Relaxed structures: P63/mmc PdTe(0001) on Fd-3m LaRh2(111)

7 cells of PdTe(0001) on 4 of LaRh2(111), with [41-50] along [10-1]; the film is strained by −2.2% and −2.2% in the plane and +3.8% along its normal. The learned potential PET-MAD placed the film on the substrate, for up to three pairs of terminations. DFT then relaxed up to 6 Å on each side of the interface, with the rest of the substrate held and the rest of the film rigid, and the same atoms of each slab alone.

The interface (24 La, 35 Pd, 48 Rh and 35 Te atoms), relaxed in r2SCAN+rVV10:
142
Lattice="10.7876 0 0 -5.3938 9.3423 0 0 0 40.32" pbc="T T F"
La 0.008 3.122 6.912
La 5.402 3.122 6.912
La -2.688 7.793 6.912
La 2.705 7.793 6.912
Rh 1.336 0.762 8.357
Rh 4.074 0.768 8.364
Rh 6.73 0.762 8.357
Rh 9.467 0.768 8.364
Rh 2.703 3.136 8.363
Rh 8.097 3.136 8.363
Rh -1.36 5.433 8.357
Rh 1.377 5.439 8.364
Rh 4.033 5.433 8.357
Rh 6.771 5.439 8.364
Rh 0.006 7.807 8.363
Rh 5.4 7.807 8.363
La -0.001 3.112 10.108
La 5.393 3.112 10.108
La -2.698 7.784 10.108
La 2.696 7.784 10.108
Rh 2.698 1.554 10.485
Rh 8.092 1.554 10.485
Rh 0.001 6.225 10.485
Rh 5.395 6.225 10.485
La 2.694 4.67 11.106
La 8.088 4.67 11.106
La -0.003 9.341 11.106
La 5.391 9.341 11.106
Rh 2.697 0 12.745
Rh 8.091 0 12.745
Rh -1.348 2.336 12.745
Rh 1.348 2.336 12.745
Rh 4.045 2.336 12.745
Rh 6.742 2.336 12.745
Rh 0 4.671 12.745
Rh 5.394 4.671 12.745
Rh -4.045 7.007 12.745
Rh -1.348 7.007 12.745
Rh 1.348 7.007 12.745
Rh 4.045 7.007 12.745
La 5.388 0.001 14.361
La 2.707 4.68 14.392
La 8.046 4.68 14.371
La 5.393 9.322 14.351
Rh 0.015 3.144 14.899
Rh 5.348 3.107 14.973
Rh -2.693 7.762 14.966
Rh 2.688 7.778 14.952
La 2.711 1.548 15.541
La 8.064 1.543 15.535
La -0.015 6.239 15.521
La 5.383 6.222 15.63
Rh -0.033 1.54 17.015
Rh -1.398 3.895 17.036
Rh 6.709 3.883 17.142
Rh 1.3 8.533 17.143
Rh -4.075 8.558 17.116
Rh 5.374 1.534 17.228
Rh 1.313 3.881 17.157
Rh 4.041 3.872 17.237
Rh 2.689 6.174 17.156
Rh 4.034 8.503 17.152
Rh -1.365 8.566 17.156
Rh -2.759 6.228 17.271
La 8.076 1.329 18.946
La 2.651 1.691 18.929
La -0.109 6.184 18.885
Rh 0.031 0.133 19.212
La 5.376 6.294 19.153
Pd -0.267 3.036 19.306
Rh 8.073 4.448 19.275
Rh 2.666 4.673 19.43
Pd 2.606 7.667 19.387
Rh -0.08 9.299 19.446
Pd 5.528 3.128 19.506
Pd -2.731 7.994 19.461
Te -2.849 6.048 21.291
Te 1.118 3.265 21.44
Te 0.96 7.836 21.449
Te 3.517 0.232 21.582
Te 4.264 4.321 21.551
Te 5.052 8.743 21.602
Pd 9.608 1.909 21.771
Te 6.911 2.195 21.767
Pd -0.383 5.415 21.804
Pd 3.349 6.761 21.898
Pd 5.888 6.182 23.006
Pd 1.185 0.948 23.221
Pd 8.398 4.002 23.202
Pd 2.555 9.216 23.209
Pd 4.678 2.222 23.286
Pd -1.339 7.602 23.325
Pd 1.837 4.961 23.402
Te 9.45 1.566 24.649
Te -0.599 5.444 24.696
Te 3.269 6.83 24.691
Te -3.689 8.074 24.694
Te 5.595 0.121 24.755
Te 2.496 2.736 24.788
Te 6.284 4.179 24.81
Pd 0.923 1.022 26.181
Pd 4.776 2.356 26.181
Pd 8.629 3.691 26.181
Pd 1.694 5.025 26.181
Pd 5.547 6.36 26.181
Pd -1.388 7.695 26.181
Pd 2.465 9.029 26.181
Te 3.235 0.577 27.662
Te 7.088 1.911 27.662
Te 0.153 3.246 27.662
Te 4.006 4.581 27.662
Te -2.929 5.915 27.662
Te 0.923 7.25 27.662
Te 4.776 8.584 27.662
Pd 0.925 1.018 29.145
Pd 4.778 2.352 29.145
Pd 8.63 3.687 29.145
Pd 1.696 5.021 29.145
Pd 5.548 6.356 29.145
Pd -1.387 7.691 29.145
Pd 2.466 9.025 29.145
Te 5.548 0.134 30.633
Te 9.401 1.469 30.633
Te 2.466 2.803 30.633
Te 6.319 4.138 30.633
Te -0.616 5.472 30.633
Te 3.237 6.807 30.633
Te -3.698 8.142 30.633
Pd 0.925 1.022 32.089
Pd 4.778 2.357 32.089
Pd 8.631 3.691 32.089
Pd 1.696 5.026 32.089
Pd 5.548 6.36 32.089
Pd -1.387 7.695 32.089
Pd 2.466 9.03 32.089
Te 3.235 0.575 33.415
Te 7.088 1.909 33.415
Te 0.153 3.244 33.415
Te 4.005 4.579 33.415
Te -2.929 5.913 33.415
Te 0.923 7.248 33.415
Te 4.776 8.582 33.415

The strained slab of P63/mmc PdTe(0001) alone (35 Pd and 35 Te atoms), relaxed in r2SCAN+rVV10:
70
Lattice="10.7876 0 0 -5.3938 9.3423 0 0 0 26.88" pbc="T T F"
Pd -3.345 8.332 6.85
Pd 6.148 4.248 6.925
Pd 2.595 9.036 7.141
Pd -1.924 3.577 7.15
Te -2.922 5.954 7.766
Te 6.981 1.968 7.911
Te 5.077 8.373 7.921
Te 0.618 3.054 8.056
Te 0.746 7.53 8.063
Te 4.001 4.258 8.362
Te 3.326 0.506 8.524
Pd 3.151 6.706 8.642
Pd 9.497 1.347 8.669
Pd -0.516 5.354 8.651
Pd 5.771 6.095 9.614
Pd 4.972 2.239 9.911
Pd 1.098 0.935 9.972
Pd 8.463 3.601 10.008
Pd 1.774 4.698 10.023
Pd -1.204 7.751 9.965
Pd 2.213 8.928 10.028
Te -3.697 7.939 11.248
Te -0.613 5.381 11.346
Te 9.387 1.352 11.36
Te 6.289 4.11 11.4
Te 3.211 6.703 11.383
Te 5.536 0.113 11.538
Te 2.464 2.658 11.533
Pd 0.895 0.95 12.86
Pd 4.747 2.285 12.86
Pd 8.6 3.619 12.86
Pd 1.665 4.954 12.86
Pd 5.518 6.288 12.86
Pd -1.417 7.623 12.86
Pd 2.436 8.958 12.86
Te 3.206 0.505 14.341
Te 7.059 1.84 14.341
Te 0.124 3.174 14.341
Te 3.977 4.509 14.341
Te -2.958 5.843 14.341
Te 0.895 7.178 14.341
Te 4.747 8.513 14.341
Pd 0.896 0.946 15.825
Pd 4.749 2.281 15.825
Pd 8.602 3.615 15.825
Pd 1.667 4.95 15.825
Pd 5.52 6.285 15.825
Pd -1.415 7.619 15.825
Pd 2.438 8.954 15.825
Te 5.52 0.062 17.313
Te 9.373 1.397 17.313
Te 2.438 2.732 17.313
Te 6.29 4.066 17.313
Te -0.644 5.401 17.313
Te 3.208 6.736 17.313
Te -3.727 8.07 17.313
Pd 0.897 0.95 18.769
Pd 4.749 2.285 18.769
Pd 8.602 3.619 18.769
Pd 1.667 4.954 18.769
Pd 5.52 6.289 18.769
Pd -1.415 7.623 18.769
Pd 2.438 8.958 18.769
Te 3.206 0.503 20.095
Te 7.059 1.838 20.095
Te 0.124 3.172 20.095
Te 3.977 4.507 20.095
Te -2.958 5.842 20.095
Te 0.895 7.176 20.095
Te 4.747 8.511 20.095

The interface (24 La, 35 Pd, 48 Rh and 35 Te atoms), relaxed in r2SCAN+rVV10:
142
Lattice="10.7876 0 0 -5.3938 9.3423 0 0 0 40.32" pbc="T T F"
Rh 0.007 0 6.714
Rh 5.4 0 6.714
Rh -2.69 4.672 6.714
Rh 2.703 4.672 6.714
La 0 3.104 6.941
La 5.394 3.104 6.941
La -2.697 7.775 6.941
La 2.697 7.775 6.941
Rh 4.032 0.78 8.748
Rh 9.426 0.78 8.748
Rh 2.696 3.092 8.743
Rh 8.089 3.092 8.743
Rh 1.335 5.451 8.748
Rh 6.729 5.451 8.748
Rh -0.001 7.764 8.743
Rh 5.393 7.764 8.743
Rh 1.365 0.775 8.752
Rh 6.759 0.775 8.752
Rh -1.332 5.446 8.752
Rh 4.062 5.446 8.752
La -0.002 3.107 10.344
La 5.392 3.107 10.344
La -2.699 7.778 10.344
La 2.695 7.778 10.344
Rh 2.698 1.551 10.954
Rh 8.092 1.551 10.954
Rh 0.001 6.222 10.954
Rh 5.395 6.222 10.954
La 2.695 4.665 11.482
La 8.089 4.665 11.482
La -0.002 9.336 11.482
La 5.392 9.336 11.482
Rh 2.697 0 13.155
Rh 8.091 0 13.155
Rh -1.348 2.336 13.155
Rh 1.348 2.336 13.155
Rh 4.045 2.336 13.155
Rh 6.742 2.336 13.155
Rh 0 4.671 13.155
Rh 5.394 4.671 13.155
Rh -4.045 7.007 13.155
Rh -1.348 7.007 13.155
Rh 1.348 7.007 13.155
Rh 4.045 7.007 13.155
La 8.069 4.689 14.744
La 5.38 9.315 14.737
La 2.697 4.711 14.801
La 0.004 9.335 14.759
Rh 0.004 3.127 15.313
Rh 5.372 3.1 15.336
Rh -2.674 7.773 15.376
Rh 2.686 7.819 15.385
La 2.703 1.559 15.865
La 8.072 1.542 15.957
La 0.008 6.245 15.974
La 5.38 6.234 16.022
Rh 0.006 1.528 17.409
Rh -1.409 3.885 17.423
Rh 5.377 1.535 17.524
Rh 1.293 3.913 17.499
Rh 4.079 3.906 17.515
Rh 6.732 3.884 17.474
Rh -4.047 8.57 17.511
Rh -2.741 6.237 17.598
Rh 2.684 6.3 17.578
Rh -1.344 8.555 17.571
Rh 1.318 8.565 17.594
Rh 4.037 8.567 17.593
La 2.708 1.593 19.183
La -0.255 6.134 19.418
La 8.147 1.47 19.45
La 5.502 6.351 19.542
Pd 0.105 0.086 19.729
Pd -0.163 3.008 19.656
Te 2.731 4.745 19.726
Pd 5.439 3.095 19.771
Pd 8.01 4.52 19.752
Pd 5.393 0.007 19.892
Pd -2.677 7.911 19.929
Pd 2.618 7.851 19.965
Te 6.386 2.207 22.009
Te -3.143 6.015 21.964
Te 0.783 7.575 22.003
Te 4.316 8.752 21.97
Te 2.86 0.47 22.084
Te -0.227 3.309 22.159
Pd 2.975 6.843 23.333
Pd 8.857 1.616 23.368
Pd 2.094 2.817 23.382
Pd 5.826 4.38 23.366
Pd -0.912 5.636 23.387
Pd 5.175 0.263 23.46
Pd -4.163 8.229 23.455
Te 1.443 5.129 24.696
Te 4.352 2.557 24.78
Te 5.124 6.445 24.846
Te 8.243 3.81 24.921
Te -1.728 7.766 24.911
Te 2.076 9.196 24.94
Te 0.526 1.102 24.952
Pd 5.162 0.241 26.329
Pd 9.015 1.576 26.329
Pd 2.08 2.91 26.329
Pd 5.933 4.245 26.329
Pd -1.002 5.58 26.329
Pd 2.851 6.914 26.329
Pd -4.084 8.249 26.329
Te 2.85 0.686 27.81
Te 6.703 2.021 27.81
Te -0.232 3.355 27.81
Te 3.621 4.69 27.81
Te -3.314 6.024 27.81
Te 0.539 7.359 27.81
Te 4.392 8.694 27.81
Pd 5.16 0.238 29.293
Pd 9.012 1.572 29.293
Pd 2.078 2.907 29.293
Pd 5.93 4.242 29.293
Pd -1.005 5.576 29.293
Pd 2.848 6.911 29.293
Pd -4.087 8.245 29.293
Te 0.542 1.13 30.781
Te 4.394 2.465 30.781
Te 8.247 3.8 30.781
Te 1.312 5.134 30.781
Te 5.165 6.469 30.781
Te -1.77 7.804 30.781
Te 2.083 9.138 30.781
Pd 5.163 0.24 32.237
Pd 9.016 1.574 32.237
Pd 2.081 2.909 32.237
Pd 5.934 4.244 32.237
Pd -1.001 5.578 32.237
Pd 2.852 6.913 32.237
Pd -4.083 8.248 32.237
Te 2.849 0.685 33.563
Te 6.702 2.02 33.563
Te -0.233 3.355 33.563
Te 3.619 4.689 33.563
Te -3.316 6.024 33.563
Te 0.537 7.358 33.563
Te 4.39 8.693 33.563

The interface (24 La, 35 Pd, 48 Rh and 35 Te atoms), relaxed in r2SCAN+rVV10:
142
Lattice="10.7876 0 0 -5.3938 9.3423 0 0 0 40.96" pbc="T T F"
La 0.008 3.122 6.808
La 5.402 3.122 6.808
La -2.688 7.793 6.808
La 2.705 7.793 6.808
Rh 1.336 0.762 8.253
Rh 4.074 0.768 8.26
Rh 6.73 0.762 8.253
Rh 9.467 0.768 8.26
Rh 2.703 3.136 8.258
Rh 8.097 3.136 8.258
Rh -1.36 5.433 8.253
Rh 1.377 5.439 8.26
Rh 4.033 5.433 8.253
Rh 6.771 5.439 8.26
Rh 0.006 7.807 8.258
Rh 5.4 7.807 8.258
La -0.001 3.112 10.004
La 5.393 3.112 10.004
La -2.698 7.784 10.004
La 2.696 7.784 10.004
Rh 2.698 1.554 10.38
Rh 8.092 1.554 10.38
Rh 0.001 6.225 10.38
Rh 5.395 6.225 10.38
La 2.694 4.67 11.002
La 8.088 4.67 11.002
La -0.003 9.341 11.002
La 5.391 9.341 11.002
Rh 2.697 0 12.64
Rh 8.091 0 12.64
Rh -1.348 2.336 12.64
Rh 1.348 2.336 12.64
Rh 4.045 2.336 12.64
Rh 6.742 2.336 12.64
Rh 0 4.671 12.64
Rh 5.394 4.671 12.64
Rh -4.045 7.007 12.64
Rh -1.348 7.007 12.64
Rh 1.348 7.007 12.64
Rh 4.045 7.007 12.64
La 5.401 9.313 14.218
La 5.368 0.023 14.275
La 2.728 4.689 14.273
La 8.07 4.665 14.261
Rh 5.385 3.109 14.828
Rh -2.8 7.74 14.844
Rh 2.706 7.903 14.831
Rh 0.106 3.006 14.852
La -0.014 6.239 15.391
La 8.12 1.537 15.458
La 2.647 1.551 15.515
La 5.424 6.271 15.601
Rh -1.334 3.96 16.815
Rh 2.607 6.234 16.842
Rh -1.328 8.587 16.863
Rh 5.383 1.592 17.017
Rh 4.056 3.93 17.006
Rh 6.748 3.91 16.984
Rh -4.056 8.606 17.14
Rh 4.092 8.573 17.07
Rh -0.038 1.544 17.172
Rh 1.35 3.896 17.214
Rh -2.725 6.258 17.248
Rh 1.355 8.61 17.201
La -0.033 6.309 18.732
La 7.79 1.637 18.87
La 3.015 1.91 18.971
Rh -2.38 4.311 19.107
Rh 4.946 0.024 19.188
Rh 2.902 5.091 19.153
La 5.623 5.646 19.23
Te 3.031 7.716 19.253
Te -0.061 2.99 19.367
Te -2.825 8.051 19.385
Rh 5.417 8.791 19.685
Te 6.096 0.829 21.386
Te 3.436 3.907 21.432
Te 7.651 4.747 21.539
Pd 3.116 8.982 21.59
Pd 1.16 2.574 21.756
Te 0.366 6.272 21.858
Pd -3.751 7.366 21.914
Te 0.186 0.194 22.259
Pd 5.72 3.225 22.744
Pd 2.909 6.145 22.698
Pd -0.811 8.503 22.705
Pd -0.951 4.236 22.879
Te 5.141 5.718 24.052
Te 2.277 8.21 24.148
Te 4.19 1.355 24.185
Te 8.28 2.526 24.192
Te -2.227 6.992 24.248
Te 1.236 3.754 24.253
Pd -4.543 8.267 24.618
Pd 9.315 0.37 25.556
Pd 1.893 1.533 25.558
Pd 5.957 3.089 25.56
Pd 2.878 5.763 25.568
Pd -0.219 8.471 25.553
Pd -1.044 4.394 25.659
Te 6.706 0.84 27.007
Te -0.229 2.174 27.007
Te 3.624 3.509 27.007
Te 7.477 4.843 27.007
Te 0.542 6.178 27.007
Te 4.395 7.513 27.007
Te -2.54 8.847 27.007
Pd 9.018 0.395 28.488
Pd 2.083 1.729 28.488
Pd 5.936 3.064 28.488
Pd -0.999 4.399 28.488
Pd 2.854 5.733 28.488
Pd -4.081 7.068 28.488
Pd -0.229 8.402 28.488
Te 4.397 1.287 29.954
Te 8.25 2.621 29.954
Te 1.315 3.956 29.954
Te 5.168 5.291 29.954
Te -1.767 6.625 29.954
Te 2.085 7.96 29.954
Te -4.849 9.294 29.954
Pd 9.018 0.396 31.394
Pd 2.083 1.731 31.394
Pd 5.936 3.065 31.394
Pd -0.999 4.4 31.394
Pd 2.854 5.734 31.394
Pd -4.081 7.069 31.394
Pd -0.229 8.404 31.394
Te 6.692 0.832 33.089
Te -0.243 2.166 33.089
Te 3.61 3.501 33.089
Te 7.463 4.835 33.089
Te 0.528 6.17 33.089
Te 4.381 7.505 33.089
Te -2.554 8.839 33.089
Pd 9.003 0.385 34.161
Pd 2.068 1.72 34.161
Pd 5.921 3.054 34.161
Pd -1.014 4.389 34.161
Pd 2.839 5.723 34.161
Pd 6.691 7.058 34.161
Pd -0.244 8.393 34.161

The strained slab of P63/mmc PdTe(0001) alone (35 Pd and 35 Te atoms), relaxed in r2SCAN+rVV10:
70
Lattice="10.7876 0 0 -5.3938 9.3423 0 0 0 25.92" pbc="T T F"
Te 6.705 0.822 6.537
Te -0.23 2.157 6.537
Te 3.623 3.491 6.537
Te 7.475 4.826 6.537
Te 0.541 6.161 6.537
Te 4.393 7.495 6.537
Te -2.542 8.83 6.537
Pd 9.018 0.385 7.865
Pd 2.083 1.72 7.865
Pd 5.936 3.054 7.865
Pd -0.999 4.389 7.865
Pd 2.854 5.724 7.865
Pd 6.707 7.058 7.865
Pd -0.228 8.393 7.865
Te 4.386 1.273 9.302
Te 8.238 2.608 9.302
Te 1.303 3.942 9.302
Te 5.156 5.277 9.302
Te -1.779 6.611 9.302
Te 2.074 7.946 9.302
Te -4.861 9.281 9.302
Pd 9.005 0.382 10.804
Pd 2.071 1.717 10.804
Pd 5.923 3.052 10.804
Pd -1.012 4.386 10.804
Pd 2.841 5.721 10.804
Pd 6.694 7.055 10.804
Pd -0.241 8.39 10.804
Te 6.698 0.819 12.261
Te -0.236 2.153 12.261
Te 3.616 3.488 12.261
Te 7.469 4.823 12.261
Te 0.534 6.157 12.261
Te 4.387 7.492 12.261
Te -2.548 8.826 12.261
Pd 9.01 0.374 13.742
Pd 2.075 1.708 13.742
Pd 5.928 3.043 13.742
Pd -1.007 4.378 13.742
Pd 2.846 5.712 13.742
Pd 6.699 7.047 13.742
Pd -0.236 8.381 13.742
Te 4.389 1.266 15.209
Te 8.242 2.601 15.209
Te 1.307 3.935 15.209
Te 5.16 5.27 15.209
Te -1.775 6.604 15.209
Te 2.078 7.939 15.209
Te -4.857 9.274 15.209
Pd 9.01 0.375 16.649
Pd 2.075 1.71 16.649
Pd 5.928 3.044 16.649
Pd -1.007 4.379 16.649
Pd 2.846 5.714 16.649
Pd 6.698 7.048 16.649
Pd -0.236 8.383 16.649
Te 6.685 0.811 18.344
Te -0.25 2.145 18.344
Te 3.602 3.48 18.344
Te 7.455 4.815 18.344
Te 0.52 6.149 18.344
Te 4.373 7.484 18.344
Te -2.562 8.818 18.344
Pd 8.995 0.364 19.416
Pd 2.06 1.699 19.416
Pd 5.913 3.033 19.416
Pd -1.022 4.368 19.416
Pd 2.831 5.703 19.416
Pd 6.683 7.037 19.416
Pd -0.251 8.372 19.416
